Relaxed structures from a DFT study of the Si-terminated fluorite NiSi2(111) / 8 Cl atoms per nm² / Si-terminated fluorite NiSi2(111) junction

They can include metastable forms and reference structures, such as a clean host or a free molecule. Learned potentials proposed many of the starting structures, and made any amorphous part.

The stack (Cl5Ni40Si80), relaxed in r2SCAN under constraints:
125
Lattice="6.5966 0 0 -3.2983 9.5214 0 0 0 43" pbc="T T F"
Si 2.199 0 6.5
Si 5.497 1.904 6.5
Si 2.199 3.809 6.5
Si -1.099 5.713 6.5
Si 2.199 7.617 6.5
Ni 0 0 7.277
Ni 3.298 1.904 7.277
Ni 0 3.809 7.277
Ni 3.298 5.713 7.277
Ni 0 7.617 7.277
Si 4.398 0 8.055
Si 1.099 1.904 8.055
Si 4.398 3.809 8.055
Si 1.099 5.713 8.055
Si -2.199 7.617 8.055
Si 0 0 9.61
Si 3.298 1.904 9.61
Si 0 3.809 9.61
Si 3.298 5.713 9.61
Si 0 7.617 9.61
Ni 4.398 0 10.387
Ni 1.099 1.904 10.387
Ni 4.398 3.809 10.387
Ni 1.099 5.713 10.387
Ni -2.199 7.617 10.387
Si 2.199 0 11.165
Si 5.497 1.904 11.165
Si 2.199 3.809 11.165
Si -1.099 5.713 11.165
Si 2.199 7.617 11.165
Si 4.401 0.003 12.717
Si 1.102 1.907 12.717
Si 4.401 3.811 12.717
Si 1.102 5.716 12.717
Si -2.196 7.62 12.717
Ni 2.202 0.003 13.492
Ni 5.5 1.907 13.492
Ni 2.202 3.811 13.492
Ni -1.096 5.716 13.492
Ni 2.202 7.62 13.492
Si 0.004 0.003 14.282
Si 3.302 1.907 14.282
Si 0.004 3.811 14.282
Si 3.302 5.716 14.282
Si 0.004 7.62 14.282
Si 2.204 0.006 15.862
Si 5.503 1.911 15.862
Si 2.204 3.815 15.862
Si -1.094 5.719 15.862
Si 2.204 7.623 15.862
Ni 0.006 0.006 16.561
Ni 3.304 1.91 16.561
Ni 0.006 3.815 16.561
Ni 3.304 5.719 16.561
Ni 0.006 7.623 16.561
Si 4.404 0.004 17.278
Si 1.106 1.909 17.278
Si 4.404 3.813 17.278
Si 1.106 5.717 17.278
Si -2.192 7.622 17.278
Cl 2.217 0.005 20.293
Cl 5.516 1.909 20.293
Cl 2.217 3.813 20.293
Cl -1.081 5.717 20.293
Cl 2.217 7.622 20.293
Si 2.216 0.009 22.375
Si 5.514 1.913 22.375
Si 2.216 3.817 22.375
Si -1.082 5.721 22.375
Si 2.216 7.626 22.375
Ni 0.017 0.008 23.253
Ni 3.315 1.912 23.253
Ni 0.016 3.817 23.253
Ni 3.315 5.721 23.253
Ni 0.016 7.625 23.253
Si 4.414 0.008 23.81
Si 1.116 1.913 23.81
Si 4.414 3.817 23.81
Si 1.116 5.721 23.81
Si -2.183 7.625 23.81
Si 0.022 0.011 25.478
Si 3.321 1.915 25.478
Si 0.022 3.82 25.478
Si 3.321 5.724 25.478
Si 0.022 7.628 25.478
Ni 4.422 0.011 26.275
Ni 1.123 1.915 26.275
Ni 4.422 3.82 26.275
Ni 1.123 5.724 26.275
Ni -2.175 7.628 26.275
Si 2.223 0.011 26.988
Si 5.521 1.915 26.988
Si 2.223 3.82 26.988
Si -1.075 5.724 26.988
Si 2.223 7.628 26.988
Si 4.426 0.012 28.566
Si 1.128 1.916 28.566
Si 4.426 3.82 28.566
Si 1.128 5.725 28.566
Si -2.171 7.629 28.566
Ni 2.227 0.012 29.344
Ni 5.525 1.916 29.344
Ni 2.227 3.82 29.344
Ni -1.071 5.725 29.344
Ni 2.227 7.629 29.344
Si 0.028 0.012 30.121
Si 3.327 1.916 30.121
Si 0.028 3.82 30.121
Si 3.327 5.725 30.121
Si 0.028 7.629 30.121
Si 2.227 0.012 31.676
Si 5.525 1.916 31.676
Si 2.227 3.82 31.676
Si -1.071 5.725 31.676
Si 2.227 7.629 31.676
Ni 0.028 0.012 32.454
Ni 3.327 1.916 32.454
Ni 0.028 3.82 32.454
Ni 3.327 5.725 32.454
Ni 0.028 7.629 32.454
Si 4.426 0.012 33.231
Si 1.128 1.916 33.231
Si 4.426 3.82 33.231
Si 1.128 5.725 33.231
Si -2.171 7.629 33.231

The stack (Cl5Ni40Si80), relaxed in r2SCAN under constraints:
125
Lattice="6.5966 0 0 -3.2983 9.5214 0 0 0 43" pbc="T T F"
Si 2.199 0 6.5
Si 5.497 1.904 6.5
Si 2.199 3.809 6.5
Si -1.099 5.713 6.5
Si 2.199 7.617 6.5
Ni 0 0 7.277
Ni 3.298 1.904 7.277
Ni 0 3.809 7.277
Ni 3.298 5.713 7.277
Ni 0 7.617 7.277
Si 4.398 0 8.055
Si 1.099 1.904 8.055
Si 4.398 3.809 8.055
Si 1.099 5.713 8.055
Si -2.199 7.617 8.055
Si 0 0 9.61
Si 3.298 1.904 9.61
Si 0 3.809 9.61
Si 3.298 5.713 9.61
Si 0 7.617 9.61
Ni 4.398 0 10.387
Ni 1.099 1.904 10.387
Ni 4.398 3.809 10.387
Ni 1.099 5.713 10.387
Ni -2.199 7.617 10.387
Si 2.199 0 11.165
Si 5.497 1.904 11.165
Si 2.199 3.809 11.165
Si -1.099 5.713 11.165
Si 2.199 7.617 11.165
Si 4.402 0.001 12.717
Si 1.103 1.905 12.717
Si 4.402 3.81 12.717
Si 1.103 5.714 12.717
Si -2.195 7.618 12.717
Ni 2.203 0.001 13.492
Ni 5.501 1.905 13.492
Ni 2.203 3.81 13.492
Ni -1.095 5.714 13.492
Ni 2.203 7.618 13.492
Si 0.005 0.001 14.282
Si 3.303 1.905 14.282
Si 0.005 3.809 14.282
Si 3.303 5.714 14.282
Si 0.005 7.618 14.282
Si 2.207 0.003 15.863
Si 5.505 1.907 15.863
Si 2.207 3.811 15.863
Si -1.092 5.715 15.863
Si 2.207 7.62 15.863
Ni 0.008 0.002 16.562
Ni 3.307 1.906 16.562
Ni 0.008 3.811 16.562
Ni 3.307 5.715 16.562
Ni 0.008 7.619 16.562
Si 4.407 0.001 17.279
Si 1.108 1.905 17.279
Si 4.407 3.809 17.279
Si 1.108 5.713 17.279
Si -2.19 7.618 17.279
Cl 5.568 1.824 20.283
Cl 2.269 3.728 20.283
Cl -1.029 5.633 20.283
Cl 2.27 7.537 20.283
Cl -1.029 9.441 20.283
Si 5.569 1.825 22.365
Si 2.271 3.729 22.365
Si -1.028 5.634 22.365
Si 2.271 7.538 22.365
Si -1.028 9.442 22.365
Ni 3.37 1.824 23.244
Ni 0.071 3.729 23.244
Ni 3.37 5.633 23.244
Ni 0.071 7.537 23.244
Ni -3.227 9.442 23.244
Si 1.17 1.824 23.8
Si 4.469 3.729 23.8
Si 1.17 5.633 23.8
Si -2.128 7.537 23.8
Si 1.17 9.441 23.8
Si 3.376 1.826 25.469
Si 0.078 3.73 25.469
Si 3.376 5.635 25.469
Si 0.078 7.539 25.469
Si -3.22 9.443 25.469
Ni 1.179 1.826 26.264
Ni 4.477 3.73 26.264
Ni 1.179 5.634 26.264
Ni -2.119 7.539 26.264
Ni 1.179 9.443 26.264
Si 5.577 1.826 26.979
Si 2.279 3.73 26.979
Si -1.02 5.634 26.979
Si 2.279 7.538 26.979
Si -1.02 9.443 26.979
Si 1.184 1.826 28.557
Si 4.482 3.73 28.557
Si 1.184 5.634 28.557
Si -2.114 7.539 28.557
Si 1.184 9.443 28.557
Ni 5.582 1.826 29.335
Ni 2.283 3.73 29.335
Ni -1.015 5.634 29.335
Ni 2.283 7.539 29.335
Ni -1.015 9.443 29.335
Si 3.383 1.826 30.112
Si 0.084 3.73 30.112
Si 3.383 5.634 30.112
Si 0.084 7.539 30.112
Si -3.214 9.443 30.112
Si 5.582 1.826 31.667
Si 2.283 3.73 31.667
Si -1.015 5.634 31.667
Si 2.283 7.539 31.667
Si -1.015 9.443 31.667
Ni 3.383 1.826 32.444
Ni 0.084 3.73 32.444
Ni 3.383 5.634 32.444
Ni 0.084 7.539 32.444
Ni -3.214 9.443 32.444
Si 1.184 1.826 33.222
Si 4.482 3.73 33.222
Si 1.184 5.634 33.222
Si -2.114 7.539 33.222
Si 1.184 9.443 33.222

The stack (Cl5Ni40Si80), relaxed in r2SCAN under constraints:
125
Lattice="6.5966 0 0 -3.2983 9.5214 0 0 0 43" pbc="T T F"
Si 2.199 0 6.5
Si 5.497 1.904 6.5
Si 2.199 3.809 6.5
Si -1.099 5.713 6.5
Si 2.199 7.617 6.5
Ni 0 0 7.277
Ni 3.298 1.904 7.277
Ni 0 3.809 7.277
Ni 3.298 5.713 7.277
Ni 0 7.617 7.277
Si 4.398 0 8.055
Si 1.099 1.904 8.055
Si 4.398 3.809 8.055
Si 1.099 5.713 8.055
Si -2.199 7.617 8.055
Si 0 0 9.61
Si 3.298 1.904 9.61
Si 0 3.809 9.61
Si 3.298 5.713 9.61
Si 0 7.617 9.61
Ni 4.398 0 10.387
Ni 1.099 1.904 10.387
Ni 4.398 3.809 10.387
Ni 1.099 5.713 10.387
Ni -2.199 7.617 10.387
Si 2.199 0 11.165
Si 5.497 1.904 11.165
Si 2.199 3.809 11.165
Si -1.099 5.713 11.165
Si 2.199 7.617 11.165
Si 4.401 0.003 12.717
Si 1.102 1.907 12.717
Si 4.401 3.811 12.717
Si 1.102 5.716 12.717
Si -2.196 7.62 12.717
Ni 2.202 0.003 13.492
Ni 5.5 1.907 13.492
Ni 2.202 3.811 13.492
Ni -1.096 5.716 13.492
Ni 2.202 7.62 13.492
Si 0.004 0.003 14.281
Si 3.302 1.907 14.281
Si 0.004 3.811 14.281
Si 3.302 5.716 14.281
Si 0.004 7.62 14.281
Si 2.204 0.006 15.862
Si 5.503 1.911 15.862
Si 2.204 3.815 15.862
Si -1.094 5.719 15.862
Si 2.204 7.623 15.862
Ni 0.006 0.006 16.562
Ni 3.304 1.91 16.562
Ni 0.006 3.815 16.562
Ni 3.304 5.719 16.562
Ni 0.006 7.623 16.562
Si 4.404 0.005 17.275
Si 1.106 1.909 17.275
Si 4.404 3.813 17.275
Si 1.106 5.718 17.275
Si -2.193 7.622 17.275
Cl 2.205 0.005 20.325
Cl 5.503 1.91 20.325
Cl 2.205 3.814 20.325
Cl -1.093 5.718 20.325
Cl 2.205 7.623 20.325
Si 2.207 0.002 22.406
Si 5.505 1.906 22.406
Si 2.207 3.81 22.406
Si -1.091 5.715 22.406
Si 2.207 7.619 22.406
Ni 4.406 0.002 23.285
Ni 1.108 1.907 23.285
Ni 4.406 3.811 23.285
Ni 1.108 5.715 23.285
Ni -2.19 7.619 23.285
Si 0.009 0.002 23.842
Si 3.307 1.906 23.842
Si 0.009 3.811 23.842
Si 3.307 5.715 23.842
Si 0.009 7.619 23.842
Si 1.103 1.903 25.51
Si 4.401 3.807 25.51
Si 1.103 5.711 25.51
Si -2.195 7.616 25.51
Si 1.103 9.52 25.51
Ni 3.301 1.903 26.307
Ni 0.002 3.807 26.307
Ni 3.3 5.711 26.307
Ni 0.002 7.616 26.307
Ni -3.296 9.52 26.307
Si 5.499 1.903 27.02
Si 2.201 3.807 27.02
Si -1.097 5.712 27.02
Si 2.201 7.616 27.02
Si -1.097 9.52 27.02
Si 3.296 1.902 28.599
Si -0.002 3.806 28.599
Si 3.296 5.711 28.599
Si -0.002 7.615 28.599
Si 3.296 9.519 28.599
Ni 5.495 1.902 29.376
Ni 2.197 3.806 29.376
Ni -1.102 5.711 29.376
Ni 2.197 7.615 29.376
Ni -1.102 9.519 29.376
Si 1.097 1.902 30.154
Si 4.396 3.806 30.154
Si 1.097 5.711 30.154
Si -2.201 7.615 30.154
Si 1.097 9.519 30.154
Si 5.495 1.902 31.708
Si 2.197 3.806 31.708
Si -1.102 5.711 31.708
Si 2.197 7.615 31.708
Si -1.102 9.519 31.708
Ni 1.097 1.902 32.486
Ni 4.396 3.806 32.486
Ni 1.097 5.711 32.486
Ni -2.201 7.615 32.486
Ni 1.097 9.519 32.486
Si 3.296 1.902 33.263
Si -0.002 3.806 33.263
Si 3.296 5.711 33.263
Si -0.002 7.615 33.263
Si 3.296 9.519 33.263

The stack (Cl5Ni40Si80), relaxed in r2SCAN under constraints:
125
Lattice="6.5966 0 0 -3.2983 9.5214 0 0 0 43" pbc="T T F"
Si 2.199 0 6.5
Si 5.497 1.904 6.5
Si 2.199 3.809 6.5
Si -1.099 5.713 6.5
Si 2.199 7.617 6.5
Ni 0 0 7.277
Ni 3.298 1.904 7.277
Ni 0 3.809 7.277
Ni 3.298 5.713 7.277
Ni 0 7.617 7.277
Si 4.398 0 8.055
Si 1.099 1.904 8.055
Si 4.398 3.809 8.055
Si 1.099 5.713 8.055
Si -2.199 7.617 8.055
Si 0 0 9.61
Si 3.298 1.904 9.61
Si 0 3.809 9.61
Si 3.298 5.713 9.61
Si 0 7.617 9.61
Ni 4.398 0 10.387
Ni 1.099 1.904 10.387
Ni 4.398 3.809 10.387
Ni 1.099 5.713 10.387
Ni -2.199 7.617 10.387
Si 2.199 0 11.165
Si 5.497 1.904 11.165
Si 2.199 3.809 11.165
Si -1.099 5.713 11.165
Si 2.199 7.617 11.165
Si 4.4 0.002 12.718
Si 1.102 1.906 12.718
Si 4.4 3.811 12.718
Si 1.102 5.715 12.718
Si -2.197 7.619 12.718
Ni 2.201 0.002 13.493
Ni 5.5 1.907 13.493
Ni 2.201 3.811 13.493
Ni -1.097 5.715 13.493
Ni 2.201 7.619 13.493
Si 0.003 0.002 14.284
Si 3.302 1.906 14.284
Si 0.003 3.811 14.284
Si 3.302 5.715 14.284
Si 0.003 7.619 14.284
Si 2.203 0.005 15.865
Si 5.502 1.91 15.865
Si 2.203 3.814 15.865
Si -1.095 5.718 15.865
Si 2.203 7.623 15.865
Ni 0.005 0.005 16.564
Ni 3.303 1.909 16.564
Ni 0.005 3.814 16.564
Ni 3.303 5.718 16.564
Ni 0.005 7.622 16.564
Si 4.403 0.004 17.28
Si 1.105 1.908 17.28
Si 4.403 3.812 17.28
Si 1.105 5.716 17.28
Si -2.193 7.621 17.28
Cl 4.387 0.044 20.456
Cl 1.094 1.949 20.456
Cl 4.386 3.853 20.456
Cl 1.092 5.757 20.456
Cl -2.208 7.662 20.456
Si 4.39 0.037 22.547
Si 1.092 1.942 22.548
Si 4.39 3.846 22.547
Si 1.092 5.75 22.547
Si -2.206 7.654 22.547
Ni -0.007 0.038 23.424
Ni 3.292 1.942 23.424
Ni -0.007 3.847 23.424
Ni 3.292 5.751 23.424
Ni -0.007 7.655 23.424
Si 2.193 0.038 23.983
Si 5.491 1.942 23.983
Si 2.193 3.847 23.983
Si -1.106 5.751 23.983
Si 2.193 7.655 23.983
Si -0.012 0.033 25.65
Si 3.287 1.938 25.65
Si -0.012 3.842 25.65
Si 3.287 5.746 25.65
Si -0.012 7.65 25.65
Ni 2.186 0.033 26.445
Ni 5.484 1.937 26.445
Ni 2.186 3.842 26.445
Ni -1.112 5.746 26.445
Ni 2.186 7.65 26.445
Si 4.385 0.033 27.162
Si 1.086 1.938 27.162
Si 4.385 3.842 27.162
Si 1.086 5.746 27.162
Si -2.212 7.65 27.162
Si 2.182 0.031 28.739
Si 5.48 1.936 28.739
Si 2.182 3.84 28.739
Si -1.116 5.744 28.739
Si 2.182 7.649 28.739
Ni 4.381 0.031 29.517
Ni 1.083 1.936 29.517
Ni 4.381 3.84 29.517
Ni 1.083 5.744 29.517
Ni -2.216 7.649 29.517
Si 6.58 0.031 30.294
Si 3.281 1.936 30.294
Si -0.017 3.84 30.294
Si 3.281 5.744 30.294
Si -0.017 7.649 30.294
Si 4.381 0.031 31.849
Si 1.083 1.936 31.849
Si 4.381 3.84 31.849
Si 1.083 5.744 31.849
Si -2.216 7.649 31.849
Ni 6.58 0.031 32.626
Ni 3.281 1.936 32.626
Ni -0.017 3.84 32.626
Ni 3.281 5.744 32.626
Ni -0.017 7.649 32.626
Si 2.182 0.031 33.404
Si 5.48 1.936 33.404
Si 2.182 3.84 33.404
Si -1.116 5.744 33.404
Si 2.182 7.649 33.404

The stack (Cl5Ni40Si80), relaxed in r2SCAN under constraints:
125
Lattice="6.5966 0 0 -3.2983 9.5214 0 0 0 43" pbc="T T F"
Si 2.199 0 6.5
Si 5.497 1.904 6.5
Si 2.199 3.809 6.5
Si -1.099 5.713 6.5
Si 2.199 7.617 6.5
Ni 0 0 7.277
Ni 3.298 1.904 7.277
Ni 0 3.809 7.277
Ni 3.298 5.713 7.277
Ni 0 7.617 7.277
Si 4.398 0 8.055
Si 1.099 1.904 8.055
Si 4.398 3.809 8.055
Si 1.099 5.713 8.055
Si -2.199 7.617 8.055
Si 0 0 9.61
Si 3.298 1.904 9.61
Si 0 3.809 9.61
Si 3.298 5.713 9.61
Si 0 7.617 9.61
Ni 4.398 0 10.387
Ni 1.099 1.904 10.387
Ni 4.398 3.809 10.387
Ni 1.099 5.713 10.387
Ni -2.199 7.617 10.387
Si 2.199 0 11.165
Si 5.497 1.904 11.165
Si 2.199 3.809 11.165
Si -1.099 5.713 11.165
Si 2.199 7.617 11.165
Si 4.4 0.001 12.743
Si 1.102 1.905 12.743
Si 4.4 3.809 12.743
Si 1.102 5.714 12.743
Si -2.196 7.618 12.743
Ni 2.202 0.001 13.456
Ni 5.5 1.905 13.456
Ni 2.202 3.809 13.456
Ni -1.097 5.714 13.456
Ni 2.202 7.618 13.456
Si 0.004 0.001 14.253
Si 3.302 1.905 14.253
Si 0.004 3.809 14.253
Si 3.302 5.714 14.253
Si 0.004 7.618 14.253
Si 2.207 0.004 15.921
Si 5.505 1.909 15.921
Si 2.207 3.813 15.921
Si -1.092 5.717 15.921
Si 2.207 7.621 15.921
Ni 0.007 0.004 16.478
Ni 3.306 1.909 16.478
Ni 0.007 3.813 16.478
Ni 3.306 5.717 16.478
Ni 0.007 7.621 16.478
Si 4.404 0.004 17.356
Si 1.106 1.908 17.356
Si 4.404 3.812 17.356
Si 1.106 5.717 17.356
Si -2.192 7.621 17.356
Cl 4.4 0.007 19.438
Cl 1.102 1.912 19.438
Cl 4.4 3.816 19.438
Cl 1.102 5.72 19.438
Cl -2.197 7.624 19.438
Si 2.143 0.005 22.458
Si 5.441 1.91 22.458
Si 2.143 3.814 22.458
Si -1.155 5.718 22.458
Si 2.143 7.623 22.458
Ni 6.542 0.004 23.174
Ni 3.243 1.908 23.174
Ni -0.055 3.812 23.174
Ni 3.243 5.717 23.174
Ni -0.055 7.621 23.174
Si 4.343 0.004 23.873
Si 1.044 1.908 23.873
Si 4.343 3.812 23.873
Si 1.044 5.716 23.873
Si -2.254 7.621 23.873
Si 6.542 0.007 25.454
Si 3.244 1.912 25.454
Si -0.055 3.816 25.454
Si 3.244 5.72 25.454
Si -0.055 7.624 25.454
Ni 4.344 0.007 26.244
Ni 1.046 1.912 26.244
Ni 4.344 3.816 26.244
Ni 1.046 5.72 26.244
Ni -2.253 7.624 26.244
Si 2.145 0.007 27.019
Si 5.443 1.912 27.019
Si 2.145 3.816 27.019
Si -1.153 5.72 27.019
Si 2.145 7.624 27.019
Si 4.346 0.01 28.571
Si 1.048 1.914 28.571
Si 4.346 3.819 28.571
Si 1.048 5.723 28.571
Si -2.25 7.627 28.571
Ni 2.147 0.01 29.349
Ni 5.446 1.914 29.349
Ni 2.147 3.819 29.349
Ni -1.151 5.723 29.349
Ni 2.147 7.627 29.349
Si 6.545 0.01 30.126
Si 3.247 1.914 30.126
Si -0.052 3.819 30.126
Si 3.247 5.723 30.126
Si -0.052 7.627 30.126
Si 2.147 0.01 31.681
Si 5.446 1.914 31.681
Si 2.147 3.819 31.681
Si -1.151 5.723 31.681
Si 2.147 7.627 31.681
Ni 6.545 0.01 32.458
Ni 3.247 1.914 32.458
Ni -0.052 3.819 32.458
Ni 3.247 5.723 32.458
Ni -0.052 7.627 32.458
Si 4.346 0.01 33.236
Si 1.048 1.914 33.236
Si 4.346 3.819 33.236
Si 1.048 5.723 33.236
Si -2.25 7.627 33.236

The stack (Cl5Ni40Si80), relaxed in r2SCAN under constraints:
125
Lattice="6.5966 0 0 -3.2983 9.5214 0 0 0 43" pbc="T T F"
Si 2.199 0 6.5
Si 5.497 1.904 6.5
Si 2.199 3.809 6.5
Si -1.099 5.713 6.5
Si 2.199 7.617 6.5
Ni 0 0 7.277
Ni 3.298 1.904 7.277
Ni 0 3.809 7.277
Ni 3.298 5.713 7.277
Ni 0 7.617 7.277
Si 4.398 0 8.055
Si 1.099 1.904 8.055
Si 4.398 3.809 8.055
Si 1.099 5.713 8.055
Si -2.199 7.617 8.055
Si 0 0 9.61
Si 3.298 1.904 9.61
Si 0 3.809 9.61
Si 3.298 5.713 9.61
Si 0 7.617 9.61
Ni 4.398 0 10.387
Ni 1.099 1.904 10.387
Ni 4.398 3.809 10.387
Ni 1.099 5.713 10.387
Ni -2.199 7.617 10.387
Si 2.199 0 11.165
Si 5.497 1.904 11.165
Si 2.199 3.809 11.165
Si -1.099 5.713 11.165
Si 2.199 7.617 11.165
Si 4.401 0.002 12.723
Si 1.101 1.907 12.719
Si 4.4 3.811 12.719
Si 1.102 5.715 12.723
Si -2.191 7.619 12.724
Ni 2.202 0.007 13.49
Ni 5.499 1.908 13.488
Ni 2.201 3.809 13.488
Ni -1.096 5.711 13.49
Ni 2.206 7.619 13.486
Si 0.005 0.002 14.28
Si 3.302 1.907 14.291
Si 0.004 3.81 14.291
Si 3.303 5.715 14.28
Si 0.005 7.619 14.278
Si 2.209 0.007 15.884
Si 5.497 1.912 15.864
Si 2.199 3.814 15.864
Si -1.089 5.719 15.884
Si 2.209 7.624 15.879
Ni 0.005 0.013 16.542
Ni 3.303 5.712 16.542
Ni 0.01 7.623 16.538
Ni 3.304 1.914 16.574
Ni 0.006 3.811 16.574
Si 1.098 1.9 17.281
Si 4.397 3.821 17.281
Si 1.111 5.728 17.295
Si 1.111 9.515 17.295
Si -2.189 7.622 17.352
Cl -2.204 7.62 19.421
Cl 1.119 5.721 20.849
Cl 1.117 9.518 20.849
Cl 1.118 1.911 20.857
Cl 4.416 3.809 20.856
Si 4.419 0.005 22.926
Si 1.111 1.911 22.932
Si 4.409 3.81 22.931
Si 1.121 5.715 22.926
Si -2.181 7.621 22.994
Ni 2.213 -0.001 23.79
Ni 5.515 1.902 23.821
Ni 2.217 3.816 23.821
Ni -1.085 5.719 23.789
Ni 2.217 7.62 23.786
Si 0.016 0.002 24.415
Si 3.313 1.906 24.363
Si 0.014 3.812 24.364
Si 3.315 5.716 24.414
Si 0.019 7.619 24.407
Si 2.217 0.005 26.031
Si 5.52 1.903 26.047
Si 2.222 3.821 26.047
Si -1.081 5.719 26.03
Si 2.213 7.623 26.027
Ni 3.319 1.909 26.839
Ni 0.02 3.815 26.839
Ni 3.319 5.727 26.848
Ni 0.021 7.622 26.839
Ni -3.277 9.518 26.848
Si 4.418 0.004 27.569
Si 1.119 1.908 27.562
Si 4.417 3.815 27.562
Si 1.12 5.719 27.569
Si -2.174 7.622 27.579
Si 0.025 0.006 29.143
Si 3.324 1.91 29.143
Si 0.025 3.815 29.143
Si 3.324 5.719 29.143
Si 0.025 7.623 29.143
Ni 4.423 0.006 29.921
Ni 1.125 1.91 29.921
Ni 4.423 3.815 29.921
Ni 1.125 5.719 29.921
Ni -2.174 7.623 29.921
Si 2.224 0.006 30.698
Si 5.522 1.91 30.698
Si 2.224 3.815 30.698
Si -1.074 5.719 30.698
Si 2.224 7.623 30.698
Si 4.423 0.006 32.253
Si 1.125 1.91 32.253
Si 4.423 3.815 32.253
Si 1.125 5.719 32.253
Si -2.174 7.623 32.253
Ni 2.224 0.006 33.03
Ni 5.522 1.91 33.03
Ni 2.224 3.815 33.03
Ni -1.074 5.719 33.03
Ni 2.224 7.623 33.03
Si 0.025 0.006 33.808
Si 3.324 1.91 33.808
Si 0.025 3.815 33.808
Si 3.324 5.719 33.808
Si 0.025 7.623 33.808

The stack (Cl5Ni40Si80), relaxed in r2SCAN under constraints:
125
Lattice="6.5966 0 0 -3.2983 9.5214 0 0 0 43" pbc="T T F"
Si 2.199 0 6.5
Si 5.497 1.904 6.5
Si 2.199 3.809 6.5
Si -1.099 5.713 6.5
Si 2.199 7.617 6.5
Ni 0 0 7.277
Ni 3.298 1.904 7.277
Ni 0 3.809 7.277
Ni 3.298 5.713 7.277
Ni 0 7.617 7.277
Si 4.398 0 8.055
Si 1.099 1.904 8.055
Si 4.398 3.809 8.055
Si 1.099 5.713 8.055
Si -2.199 7.617 8.055
Si 0 0 9.61
Si 3.298 1.904 9.61
Si 0 3.809 9.61
Si 3.298 5.713 9.61
Si 0 7.617 9.61
Ni 4.398 0 10.387
Ni 1.099 1.904 10.387
Ni 4.398 3.809 10.387
Ni 1.099 5.713 10.387
Ni -2.199 7.617 10.387
Si 2.199 0 11.165
Si 5.497 1.904 11.165
Si 2.199 3.809 11.165
Si -1.099 5.713 11.165
Si 2.199 7.617 11.165
Si 4.4 0.003 12.717
Si 1.102 1.907 12.717
Si 4.4 3.811 12.717
Si 1.102 5.716 12.717
Si -2.196 7.62 12.717
Ni 2.202 0.003 13.493
Ni 5.5 1.907 13.493
Ni 2.202 3.811 13.493
Ni -1.097 5.716 13.493
Ni 2.202 7.62 13.493
Si 0.004 0.003 14.282
Si 3.302 1.907 14.282
Si 0.004 3.811 14.282
Si 3.302 5.716 14.282
Si 0.004 7.62 14.282
Si 2.204 0.006 15.864
Si 5.502 1.911 15.864
Si 2.204 3.815 15.864
Si -1.095 5.719 15.864
Si 2.204 7.624 15.864
Ni 0.005 0.006 16.561
Ni 3.303 1.911 16.561
Ni 0.005 3.815 16.561
Ni 3.303 5.719 16.561
Ni 0.005 7.623 16.561
Si 4.404 0.005 17.278
Si 1.105 1.909 17.278
Si 4.404 3.813 17.278
Si 1.105 5.718 17.278
Si -2.193 7.622 17.278
Cl 3.322 1.888 20.407
Cl 0.024 3.792 20.407
Cl 3.322 5.697 20.407
Cl 0.024 7.601 20.407
Cl -3.275 9.505 20.407
Si 3.322 1.891 22.486
Si 0.023 3.795 22.486
Si 3.322 5.7 22.486
Si 0.023 7.604 22.486
Si -3.275 9.508 22.486
Ni 1.122 1.891 23.366
Ni 4.421 3.795 23.366
Ni 1.122 5.699 23.366
Ni -2.176 7.603 23.366
Ni 1.122 9.508 23.366
Si 5.52 1.891 23.92
Si 2.221 3.795 23.92
Si -1.077 5.699 23.92
Si 2.221 7.603 23.92
Si -1.077 9.508 23.92
Si 1.128 1.894 25.59
Si 4.426 3.798 25.59
Si 1.128 5.703 25.59
Si -2.171 7.607 25.59
Si 1.128 9.511 25.59
Ni 5.527 1.894 26.384
Ni 2.228 3.799 26.384
Ni -1.07 5.703 26.384
Ni 2.228 7.607 26.384
Ni -1.07 9.511 26.384
Si 3.328 1.894 27.1
Si 0.03 3.798 27.1
Si 3.328 5.703 27.1
Si 0.03 7.607 27.1
Si -3.268 9.511 27.1
Si 5.531 1.895 28.678
Si 2.233 3.799 28.678
Si -1.065 5.704 28.678
Si 2.233 7.608 28.678
Si -1.065 9.512 28.678
Ni 3.332 1.895 29.455
Ni 0.034 3.799 29.455
Ni 3.332 5.704 29.455
Ni 0.034 7.608 29.455
Ni -3.264 9.512 29.455
Si 1.134 1.895 30.233
Si 4.432 3.799 30.233
Si 1.134 5.704 30.233
Si -2.165 7.608 30.233
Si 1.134 9.512 30.233
Si 3.332 1.895 31.787
Si 0.034 3.799 31.787
Si 3.332 5.704 31.787
Si 0.034 7.608 31.787
Si -3.264 9.512 31.787
Ni 1.134 1.895 32.565
Ni 4.432 3.799 32.565
Ni 1.134 5.704 32.565
Ni -2.165 7.608 32.565
Ni 1.134 9.512 32.565
Si 5.531 1.895 33.342
Si 2.233 3.799 33.342
Si -1.065 5.704 33.342
Si 2.233 7.608 33.342
Si -1.065 9.512 33.342
